Relaxed surfaces of BiNi2Na3O6 (C2/m)

Miller indices refer to the conventional cell with roughly a = 5.4 Å, b = 9.4 Å, c = 5.7 Å, beta = 108.6°. A slab's termination, or an adsorbate's site, needn't be the most stable one. Unless it was free, the lattice is the bulk crystal's, which may come from another functional.

A (131) slab (10 Bi, 30 Na, 20 Ni and 60 O atoms), relaxed in r2SCAN+U:
120
Lattice="9.3585 0 0 -3.0816 12.9089 0 0 0 24.0505" pbc="T T F"
Na 1.637 1.747 7.35
Na 4.775 8.202 7.35
Na 7.77 1.604 7.364
O 0.002 3.521 7.428
O 6.263 3.525 7.416
O 3.131 3.567 7.45
Na 1.55 8.058 7.364
O 0.043 9.98 7.416
O 3.141 9.975 7.428
O 6.269 10.022 7.45
Na 4.636 1.804 7.469
Na -1.584 8.258 7.469
Bi 7.815 4.905 7.622
O 0.018 6.318 7.615
O 6.253 6.317 7.621
Bi 1.595 11.36 7.622
O 0.033 12.771 7.621
O 3.156 12.772 7.615
Ni 1.628 4.826 7.655
Ni 4.641 4.835 7.655
O 3.145 6.337 7.67
Ni -1.58 11.289 7.655
Ni 4.767 11.28 7.655
O 6.284 12.792 7.67
Na 3.091 3.175 9.718
O 1.56 5.036 9.699
O 4.711 5.023 9.707
O 7.815 5.007 9.686
Na 6.229 9.63 9.718
O -1.51 11.478 9.707
O 1.595 11.461 9.686
O 4.699 11.49 9.699
Bi 0.005 0.017 9.77
Ni 3.111 0.001 9.787
Ni 6.246 0.006 9.79
Na 0.057 3.235 9.846
Na 6.24 3.191 9.784
Ni 0.026 6.461 9.79
Bi 3.143 6.471 9.77
Ni 6.249 6.456 9.787
Na 0.02 9.646 9.784
Na 3.196 9.69 9.846
O 1.573 1.429 9.889
O 4.683 1.41 9.895
O 7.795 1.438 9.882
O -1.537 7.865 9.895
O 1.575 7.893 9.882
O 4.711 7.883 9.889
O -0.002 0.085 11.892
O 3.118 0.078 11.905
O 6.237 0.073 11.908
O 0.017 6.527 11.908
O 3.136 6.539 11.892
O 6.257 6.533 11.905
Ni 1.565 1.506 12.028
Bi 4.68 1.504 12.025
Ni 7.795 1.502 12.023
Na 1.57 4.731 12.025
Na 7.774 4.692 11.976
Bi -1.54 7.959 12.025
Ni 1.575 7.957 12.023
Ni 4.704 7.96 12.028
Na 1.554 11.147 11.976
Na 4.709 11.186 12.025
O 3.124 2.935 12.143
O 6.242 2.93 12.146
Na 4.725 4.771 12.074
O 0.022 9.384 12.146
O 6.262 9.39 12.143
Na -1.495 11.225 12.074
O 0.004 2.924 12.159
O 3.143 9.378 12.159
O 1.566 1.57 14.169
O 4.677 1.598 14.156
O 7.788 1.579 14.162
Na 3.083 6.227 14.204
O 1.568 8.034 14.162
O 4.704 8.025 14.169
O -1.543 8.052 14.156
Na 6.222 12.682 14.204
Bi -0.003 2.991 14.281
Ni 3.114 3.002 14.261
Ni 6.25 3.007 14.263
O 7.789 4.44 14.344
Na 0.05 6.287 14.333
Na 6.259 6.272 14.266
Bi 3.136 9.446 14.281
Ni 0.03 9.462 14.263
Ni 6.253 9.457 14.261
O 1.568 10.894 14.344
Na 0.039 12.726 14.266
Na 3.188 12.742 14.333
O 1.58 4.427 14.351
O 4.684 4.456 14.364
O -1.536 10.911 14.364
O 4.719 10.881 14.351
O -0.005 3.125 16.38
O 3.123 3.145 16.436
O 6.246 3.146 16.43
Ni 1.512 4.637 16.395
Bi 4.684 4.557 16.428
Ni 7.859 4.628 16.396
O 0.026 9.6 16.43
O 3.134 9.58 16.38
O 6.261 9.599 16.436
Bi -1.536 11.012 16.428
Ni 1.638 11.082 16.396
Ni 4.651 11.092 16.395
Na 4.724 1.204 16.582
O 0.01 5.895 16.601
O 3.138 5.942 16.623
O 6.236 5.937 16.634
Na -1.496 7.659 16.582
O 3.148 12.35 16.601
O 0.016 12.392 16.634
O 6.277 12.397 16.623
Na 7.724 1.261 16.701
Na 1.591 1.405 16.687
Na 1.504 7.715 16.701
Na 4.729 7.859 16.687

A (10-1) slab (10 Bi, 30 Na, 20 Ni and 60 O atoms), relaxed in r2SCAN+U:
120
Lattice="11.3803 0 0 -4.0217 10.646 0 0 0 24.0161" pbc="T T F"
Na 4.412 0.844 7.335
Na -0.77 4.426 7.335
Na 8.091 6.167 7.335
Na 2.909 9.749 7.335
O 2.085 0.289 7.414
O -0.466 2.052 7.414
O 5.765 5.612 7.414
O 3.213 7.375 7.414
Na 1.865 2.699 7.502
O 8.322 3.806 7.45
Na 5.545 8.022 7.502
O 0.621 9.129 7.45
Bi 0.025 0.035 7.621
Ni 8.83 1.905 7.645
O 4.186 3.304 7.609
Ni 6.364 3.609 7.644
O 1.612 5.083 7.61
Bi 3.705 5.358 7.621
Ni 1.129 7.228 7.645
O 7.865 8.627 7.609
Ni -1.337 8.932 7.644
O 5.291 10.406 7.61
O 6.741 1.518 7.661
O -0.96 6.841 7.661
O 8.776 1.694 9.69
O 6.185 3.484 9.689
O 3.647 5.276 9.684
O 1.075 7.017 9.69
O -1.516 8.807 9.689
O 7.326 10.599 9.684
Na 2.358 0.504 9.775
Bi 6.66 1.403 9.76
Na -0.361 2.385 9.775
Ni 4.107 3.184 9.776
Na 8.516 4.088 9.753
Ni 1.528 4.968 9.774
Na 6.038 5.827 9.775
Bi -1.041 6.726 9.76
Na 3.318 7.708 9.775
Ni 7.786 8.507 9.776
Na 0.815 9.411 9.753
Ni 5.207 10.291 9.774
O 4.565 1.134 9.874
O 2.009 2.905 9.879
O -0.552 4.672 9.873
O 8.244 6.457 9.874
O 5.688 8.228 9.879
O 3.127 9.995 9.873
O 6.623 1.349 11.883
O 4.054 3.123 11.888
O 1.489 4.896 11.888
O -1.078 6.672 11.883
O 7.733 8.446 11.888
O 5.169 10.219 11.888
Na 0.12 0.174 12.008
Ni 4.531 1.059 12.007
Na 8.987 1.91 12.008
Bi 1.96 2.835 12.008
Na 6.313 3.76 12.008
Ni -0.611 4.612 12.009
Na 3.799 5.497 12.008
Ni 8.21 6.382 12.007
Na 1.286 7.233 12.008
Bi 5.639 8.158 12.008
Na -1.388 9.083 12.008
Ni 3.068 9.935 12.009
O 2.43 0.775 12.128
O -0.134 2.548 12.128
O 8.677 4.322 12.133
O 6.11 6.098 12.128
O 3.545 7.871 12.128
O 0.976 9.645 12.133
O 4.472 0.999 14.143
O 1.911 2.765 14.137
O -0.645 4.536 14.142
O 8.151 6.322 14.143
O 5.59 8.088 14.137
O 3.034 9.859 14.142
Ni 2.392 0.703 14.242
Ni -0.187 2.487 14.24
Na 4.281 3.286 14.241
Na 1.561 5.167 14.241
Ni 6.071 6.026 14.242
Ni 3.492 7.81 14.24
Na 7.96 8.609 14.241
Na 5.241 10.49 14.241
O 0.272 0.395 14.332
Na 6.783 1.583 14.264
O 9.115 2.186 14.327
O 6.524 3.977 14.326
Bi 8.64 4.268 14.256
O 3.952 5.718 14.332
Na -0.918 6.906 14.264
O 1.414 7.509 14.327
O -1.177 9.3 14.326
Bi 0.939 9.591 14.256
Bi 0.215 0.313 16.395
O 2.308 0.588 16.406
Ni 8.936 2.062 16.373
O -0.266 2.367 16.407
Ni 6.47 3.766 16.371
O 8.559 4.152 16.355
Bi 3.894 5.636 16.395
O 5.987 5.911 16.406
Ni 1.235 7.385 16.373
O 3.413 7.69 16.407
Ni -1.231 9.089 16.371
O 0.858 9.475 16.355
Na 2.054 2.972 16.514
Na 5.734 8.295 16.514
O 9.535 0.058 16.602
O 6.978 1.864 16.566
O 4.386 3.619 16.602
O 1.834 5.381 16.602
O -0.723 7.187 16.566
O -3.315 8.942 16.602
Na 4.69 1.245 16.681
Na -0.492 4.827 16.681
Na 8.369 6.568 16.681
Na 3.187 10.15 16.681

A (11-1) slab (6 Bi, 18 Na, 12 Ni and 36 O atoms), relaxed in r2SCAN+U:
72
Lattice="7.1771 0 0 -1.7646 9.3559 0 0 0 26.7203" pbc="T T F"
O 4.144 2.059 7.503
O -0.327 6.737 7.503
Na 6.397 1.738 7.85
Na 1.926 6.416 7.85
Ni 4.219 3.841 8.196
Ni -0.252 8.519 8.196
O 1.381 1.101 8.549
O 4.088 5.779 8.549
O 6.112 3.786 8.783
O 1.641 8.464 8.783
Bi 3.414 1.175 9.228
Bi -1.057 5.853 9.228
Na 1.12 3.438 9.406
Na 3.826 8.116 9.406
O 3.405 3.209 9.913
O -1.066 7.887 9.913
O 5.381 1.06 10.074
O 0.911 5.738 10.074
Na 0.44 0.713 10.652
Ni 5.457 3.107 10.687
Na 3.146 5.391 10.652
Ni 0.986 7.785 10.687
O 2.814 0.48 11.187
O 5.52 5.158 11.186
O 0.241 2.989 11.455
O 2.948 7.667 11.455
Ni 4.76 0.375 11.987
Ni 0.289 5.052 11.987
Na 2.581 2.735 12.051
Na 5.288 7.413 12.051
O 4.833 2.422 12.571
O 0.362 7.1 12.571
O 6.735 0.271 12.807
O 2.264 4.949 12.807
Bi -0.378 2.315 13.36
Na 4.563 4.654 13.36
Bi 2.328 6.992 13.36
Na 0.092 9.331 13.36
O -0.315 4.358 13.913
O 2.392 9.036 13.913
O 1.587 2.207 14.149
O 4.293 6.885 14.149
Na 3.839 1.894 14.67
Ni 1.661 4.255 14.733
Na -0.632 6.572 14.67
Ni 4.367 8.933 14.733
O 6.179 1.64 15.265
O 1.708 6.318 15.265
O 3.606 4.149 15.534
O -0.865 8.827 15.534
Ni 0.963 1.522 16.033
Ni 3.669 6.2 16.033
Na 5.981 3.916 16.069
Na 1.51 8.594 16.069
O 1.039 3.569 16.646
O 3.745 8.247 16.646
O 3.015 1.42 16.807
O 5.722 6.098 16.807
Na 5.3 1.191 17.315
Na 0.829 5.869 17.315
Bi 3.006 3.455 17.492
Bi -1.465 8.133 17.492
O 0.308 0.843 17.937
O 3.015 5.521 17.937
O 5.039 3.529 18.172
O 0.568 8.206 18.172
Ni 2.201 0.788 18.525
Ni 4.908 5.466 18.525
Na 0.023 2.891 18.87
Na 2.729 7.569 18.871
O 2.277 2.571 19.217
O 4.983 7.248 19.217

A (010) slab (6 Bi, 18 Na, 12 Ni and 36 O atoms), relaxed in r2SCAN+U:
72
Lattice="5.65 0 0 -2.2449 10.2546 0 0 0 27.4519" pbc="T T F"
Na 3.676 2.563 7.326
Na -0.272 7.69 7.326
O 1.53 1.215 7.549
O 0.172 3.91 7.549
O 3.232 6.342 7.549
O 1.875 9.037 7.549
Ni 5.649 -0.001 7.751
Ni 1.702 5.127 7.751
Na 2.825 -0.001 9.013
O 4.803 1.264 9.034
Bi 0.851 2.562 8.995
O 2.549 3.862 9.035
Na -1.123 5.126 9.013
O 0.855 6.392 9.034
Bi 2.554 7.69 8.995
O -1.399 8.989 9.035
O 1.598 1.356 10.599
O 0.104 3.77 10.599
Ni 1.702 5.125 10.634
O 3.301 6.483 10.599
O 1.806 8.898 10.599
Ni 3.405 10.253 10.634
Na 3.676 2.563 10.679
Na -0.271 7.69 10.679
Na 2.825 0 12.077
Na -1.123 5.127 12.077
O 4.864 1.206 12.167
Ni 0.852 2.564 12.155
O 2.488 3.921 12.166
O 0.916 6.333 12.167
Ni 2.554 7.692 12.155
O -1.459 9.048 12.166
Bi 0 0 13.726
O 1.631 1.348 13.726
Na 3.676 2.564 13.726
O 0.072 3.779 13.726
Bi 1.703 5.127 13.726
O 3.334 6.476 13.726
Na -0.271 7.691 13.726
O 1.774 8.906 13.726
O 4.864 1.207 15.285
Ni 0.851 2.563 15.297
O 2.489 3.922 15.285
O 0.917 6.334 15.285
Ni 2.554 7.69 15.297
O -1.459 9.049 15.285
Na 2.825 0 15.375
Na -1.122 5.127 15.375
Ni 0 0.002 16.818
Na 3.676 2.565 16.773
Ni 1.703 5.129 16.818
Na -0.271 7.692 16.773
O 1.599 1.357 16.853
O 0.104 3.771 16.853
O 3.301 6.484 16.853
O 1.807 8.899 16.853
Na 2.825 0.001 18.439
O 4.804 1.266 18.417
O 2.55 3.863 18.418
Na -1.122 5.128 18.439
O 0.856 6.393 18.417
O -1.398 8.99 18.418
Bi 0.851 2.565 18.457
Bi 2.554 7.692 18.457
Ni 0.001 0.001 19.701
Ni 1.703 5.128 19.701
O 1.53 1.217 19.903
O 0.173 3.912 19.903
O 3.233 6.344 19.903
O 1.875 9.039 19.903
Na 3.677 2.565 20.126
Na -0.271 7.692 20.126
